Relaxed structures from a DFT study of cyclo[CH(SiI2)CHCHCHCH] adsorbed on Si-terminated ZrSi2(021) (axes c < a < b)

They can include metastable forms and reference structures, such as a clean host or a free molecule. Learned potentials proposed many of the starting structures, and made any amorphous part.

A slab (C5H5I2Si37Zr18), relaxed in rev-vdW-DF2 with the first 30 atoms held:
67
Lattice="9.9472 0 0 -3.7619 9.2084 0 0 0 27.5" pbc="T T F"
Si 2.498 0.55 6
Si 4.559 3.619 6
Si 6.621 6.689 6
Si 7.399 1.712 6.352
Si -0.487 4.781 6.352
Si 1.575 7.851 6.352
Zr 9.669 0.187 7.045
Zr 1.783 3.256 7.045
Zr 3.845 6.326 7.045
Zr 4.782 1.242 7.301
Zr 6.844 4.311 7.301
Zr -1.041 7.381 7.301
Si -0.833 2.787 7.993
Si 1.229 5.856 7.993
Si 3.291 8.926 7.993
Si 2.007 0.879 8.345
Si 4.068 3.949 8.345
Si 6.13 7.018 8.345
Si 5.917 2.707 9.291
Si -1.969 5.777 9.291
Si 0.093 8.846 9.291
Si 8.756 0.8 9.642
Si 0.871 3.869 9.642
Si 2.932 6.939 9.642
Zr 3.141 2.345 10.335
Zr 5.202 5.414 10.335
Zr -2.683 8.484 10.335
Zr 6.14 0.33 10.591
Zr 8.202 3.4 10.591
Zr 0.316 6.469 10.591
Si 0.511 1.905 11.325
Si 2.57 4.958 11.278
Si 4.625 8.028 11.304
Si 5.439 3.028 11.631
Si -2.446 6.076 11.611
Si -0.375 9.18 11.611
Si 7.303 1.79 12.604
Si -0.62 4.827 12.584
Si 1.449 7.946 12.57
Si 4.288 5.971 13.003
Si -3.575 9.115 13.034
Si 2.279 2.929 13.069
Zr -1.217 7.493 13.503
Zr 4.603 1.381 13.572
Zr 6.647 4.415 13.583
Zr 1.667 5.556 13.856
Zr 3.708 8.601 13.946
Zr -0.362 2.489 14.103
Si 6.12 7.062 14.303
Si 1.989 0.855 14.422
Si 3.946 4.074 14.531
Si 6.929 1.981 14.914
Si -0.908 5.141 14.886
Si 1.099 8.111 14.881
C 1.686 1.144 16.336
C 1.332 2.594 16.434
H 2.066 3.4 16.415
Si 6.209 7.84 16.459
C 9.289 1.471 16.698
C -0.026 2.733 16.707
H 2.619 0.859 16.847
C 0.425 0.44 16.909
H -0.527 3.669 16.943
H 8.292 1.314 17.105
I 3.741 7.671 17.093
H 0.574 0.364 18.013
I -2.426 6.444 18.081

A slab (C5H5I2Si37Zr18), relaxed in rev-vdW-DF2 with the first 30 atoms held:
67
Lattice="9.9472 0 0 -3.7619 9.2084 0 0 0 27.5" pbc="T T F"
Si 2.498 0.55 6
Si 4.559 3.619 6
Si 6.621 6.689 6
Si 7.399 1.712 6.352
Si -0.487 4.781 6.352
Si 1.575 7.851 6.352
Zr 9.669 0.187 7.045
Zr 1.783 3.256 7.045
Zr 3.845 6.326 7.045
Zr 4.782 1.242 7.301
Zr 6.844 4.311 7.301
Zr -1.041 7.381 7.301
Si -0.833 2.787 7.993
Si 1.229 5.856 7.993
Si 3.291 8.926 7.993
Si 2.007 0.879 8.345
Si 4.068 3.949 8.345
Si 6.13 7.018 8.345
Si 5.917 2.707 9.291
Si -1.969 5.777 9.291
Si 0.093 8.846 9.291
Si 8.756 0.8 9.642
Si 0.871 3.869 9.642
Si 2.932 6.939 9.642
Zr 3.141 2.345 10.335
Zr 5.202 5.414 10.335
Zr -2.683 8.484 10.335
Zr 6.14 0.33 10.591
Zr 8.202 3.4 10.591
Zr 0.316 6.469 10.591
Si 0.501 1.87 11.295
Si 2.574 4.964 11.313
Si 4.625 8.017 11.265
Si 5.44 3.062 11.62
Si -0.412 9.129 11.621
Si -2.462 6.125 11.663
Si 7.243 1.81 12.605
Si -0.612 4.883 12.587
Si 1.41 7.945 12.623
Si 2.25 2.968 13.024
Si 4.335 6.037 12.977
Si -3.53 9.051 13.127
Zr 4.592 1.378 13.438
Zr 6.65 4.481 13.587
Zr -1.238 7.486 13.669
Zr 3.748 8.608 13.833
Zr -0.422 2.488 13.867
Zr 1.709 5.613 14.051
Si 2.007 1 14.445
Si 3.986 3.966 14.398
Si 5.919 7.064 14.54
Si -0.873 4.987 14.907
Si 6.948 1.865 14.981
Si 1.285 8.252 15.045
Si 4.782 2.449 16.066
C 2.212 0.985 16.409
H -2.907 8.375 16.7
C -1.883 8.752 16.664
C 0.471 8.84 16.782
C 3.689 1.081 16.907
H 1.555 1.713 16.905
I 2.218 5.231 16.919
C -0.762 8.008 16.87
H -0.742 6.941 17.095
H 1.239 8.6 17.534
I 5.94 3.744 17.877
H 3.652 1.331 17.986

A slab (C5H5I2Si37Zr18), relaxed in rev-vdW-DF2 with the first 30 atoms held:
67
Lattice="9.9472 0 0 -3.7619 9.2084 0 0 0 27.5" pbc="T T F"
Si 2.498 0.55 6
Si 4.559 3.619 6
Si 6.621 6.689 6
Si 7.399 1.712 6.352
Si -0.487 4.781 6.352
Si 1.575 7.851 6.352
Zr 9.669 0.187 7.045
Zr 1.783 3.256 7.045
Zr 3.845 6.326 7.045
Zr 4.782 1.242 7.301
Zr 6.844 4.311 7.301
Zr -1.041 7.381 7.301
Si -0.833 2.787 7.993
Si 1.229 5.856 7.993
Si 3.291 8.926 7.993
Si 2.007 0.879 8.345
Si 4.068 3.949 8.345
Si 6.13 7.018 8.345
Si 5.917 2.707 9.291
Si -1.969 5.777 9.291
Si 0.093 8.846 9.291
Si 8.756 0.8 9.642
Si 0.871 3.869 9.642
Si 2.932 6.939 9.642
Zr 3.141 2.345 10.335
Zr 5.202 5.414 10.335
Zr -2.683 8.484 10.335
Zr 6.14 0.33 10.591
Zr 8.202 3.4 10.591
Zr 0.316 6.469 10.591
Si 0.507 1.883 11.274
Si 2.551 4.931 11.279
Si 4.62 8.024 11.296
Si 5.428 3.013 11.639
Si -2.435 6.103 11.622
Si -0.396 9.181 11.657
Si 7.246 1.8 12.586
Si -0.607 4.886 12.575
Si 1.445 7.949 12.588
Si 4.298 6.076 12.938
Si 2.249 2.907 13.037
Si -3.578 9.119 12.969
Zr 6.66 4.45 13.565
Zr -1.238 7.53 13.61
Zr 4.565 1.36 13.671
Zr -0.395 2.498 13.851
Zr 1.698 5.563 13.861
Zr 3.722 8.661 13.947
Si 6.04 7.03 14.343
Si 4.03 4.004 14.419
Si 1.762 0.905 14.511
Si 7.016 2.056 14.911
Si -0.855 5.042 14.912
Si 1.174 8.092 14.921
H 2.632 2.425 16.238
C 3.345 4.572 16.183
C 3.495 3.089 16.326
H 2.318 4.974 16.293
Si 5.466 6.665 16.55
C 4.608 2.836 17.205
C 4.377 5.189 17.159
I 4.075 8.71 17.201
H 4.957 1.836 17.462
C 5.152 3.998 17.648
H 3.833 5.654 18.01
I -2.469 6.818 18.034
H 6.015 4.086 18.307

A slab (C5H5I2Si37Zr18), relaxed in rev-vdW-DF2 with the first 30 atoms held:
67
Lattice="9.9472 0 0 -3.7619 9.2084 0 0 0 27.5" pbc="T T F"
Si 2.498 0.55 6
Si 4.559 3.619 6
Si 6.621 6.689 6
Si 7.399 1.712 6.352
Si -0.487 4.781 6.352
Si 1.575 7.851 6.352
Zr 9.669 0.187 7.045
Zr 1.783 3.256 7.045
Zr 3.845 6.326 7.045
Zr 4.782 1.242 7.301
Zr 6.844 4.311 7.301
Zr -1.041 7.381 7.301
Si -0.833 2.787 7.993
Si 1.229 5.856 7.993
Si 3.291 8.926 7.993
Si 2.007 0.879 8.345
Si 4.068 3.949 8.345
Si 6.13 7.018 8.345
Si 5.917 2.707 9.291
Si -1.969 5.777 9.291
Si 0.093 8.846 9.291
Si 8.756 0.8 9.642
Si 0.871 3.869 9.642
Si 2.932 6.939 9.642
Zr 3.141 2.345 10.335
Zr 5.202 5.414 10.335
Zr -2.683 8.484 10.335
Zr 6.14 0.33 10.591
Zr 8.202 3.4 10.591
Zr 0.316 6.469 10.591
Si 0.513 1.883 11.27
Si 2.56 4.946 11.26
Si 4.632 8.024 11.309
Si 5.401 3.036 11.646
Si -2.456 6.128 11.65
Si -0.427 9.185 11.676
Si 7.239 1.805 12.566
Si -0.647 4.901 12.58
Si 1.411 7.97 12.593
Si 2.269 2.966 12.969
Si 4.27 5.963 12.982
Si -3.536 9.119 13.057
Zr 4.562 1.396 13.649
Zr 6.638 4.429 13.584
Zr -1.241 7.531 13.72
Zr -0.39 2.502 13.849
Zr 1.665 5.566 13.865
Zr 3.73 8.642 13.905
Si 5.981 7.008 14.321
Si 1.868 1.112 14.537
Si 3.877 4.056 14.541
Si 7.019 1.994 14.879
Si -0.862 5.007 14.919
Si 1.221 8.105 14.927
Si 5.903 6.971 16.642
H 6.689 3.851 16.861
I -1.69 7.848 17.018
I 4.179 8.73 17.239
C 6.625 4.511 17.724
H 4.537 5.243 17.68
C 5.575 5.546 17.905
C 7.463 4.549 18.799
H -1.596 3.933 18.935
C 5.855 6.126 19.245
C 6.989 5.547 19.736
H 5.261 6.908 19.713
H 7.468 5.793 20.682

A slab (C5H5I2Si37Zr18), relaxed in rev-vdW-DF2 with the first 30 atoms held:
67
Lattice="9.9472 0 0 -3.7619 9.2084 0 0 0 27.5" pbc="T T F"
Si 2.498 0.55 6
Si 4.559 3.619 6
Si 6.621 6.689 6
Si 7.399 1.712 6.352
Si -0.487 4.781 6.352
Si 1.575 7.851 6.352
Zr 9.669 0.187 7.045
Zr 1.783 3.256 7.045
Zr 3.845 6.326 7.045
Zr 4.782 1.242 7.301
Zr 6.844 4.311 7.301
Zr -1.041 7.381 7.301
Si -0.833 2.787 7.993
Si 1.229 5.856 7.993
Si 3.291 8.926 7.993
Si 2.007 0.879 8.345
Si 4.068 3.949 8.345
Si 6.13 7.018 8.345
Si 5.917 2.707 9.291
Si -1.969 5.777 9.291
Si 0.093 8.846 9.291
Si 8.756 0.8 9.642
Si 0.871 3.869 9.642
Si 2.932 6.939 9.642
Zr 3.141 2.345 10.335
Zr 5.202 5.414 10.335
Zr -2.683 8.484 10.335
Zr 6.14 0.33 10.591
Zr 8.202 3.4 10.591
Zr 0.316 6.469 10.591
Si 0.507 1.889 11.281
Si 2.559 4.954 11.306
Si 4.637 8.038 11.302
Si 5.42 3.012 11.617
Si -2.438 6.111 11.619
Si -0.397 9.176 11.636
Si 7.247 1.793 12.573
Si -0.618 4.889 12.586
Si 1.441 7.934 12.576
Si 2.222 2.902 13.015
Si 4.306 6.028 13.038
Si -3.548 9.086 13.029
Zr 6.659 4.41 13.508
Zr 4.564 1.347 13.607
Zr -1.229 7.538 13.589
Zr -0.406 2.507 13.846
Zr 1.648 5.536 13.948
Zr 3.733 8.655 13.962
Si 4.057 4.004 14.344
Si 6.076 6.987 14.434
Si 1.832 1.008 14.558
Si 6.984 2.03 14.898
Si -0.989 5.065 14.902
Si 1.178 8.1 14.894
H 9.37 0.213 16.022
C 5.05 8.487 16.149
C 5.86 7.22 16.329
Si 4.217 4.663 16.568
H 6.858 7.38 16.774
I 1.692 4.799 17.016
C 3.961 8.432 17.098
H 7.032 0.048 17.278
C 5.009 6.324 17.268
C 3.955 7.247 17.776
I 5.072 2.805 18.042
H 5.627 5.891 18.074
H 3.26 6.984 18.572
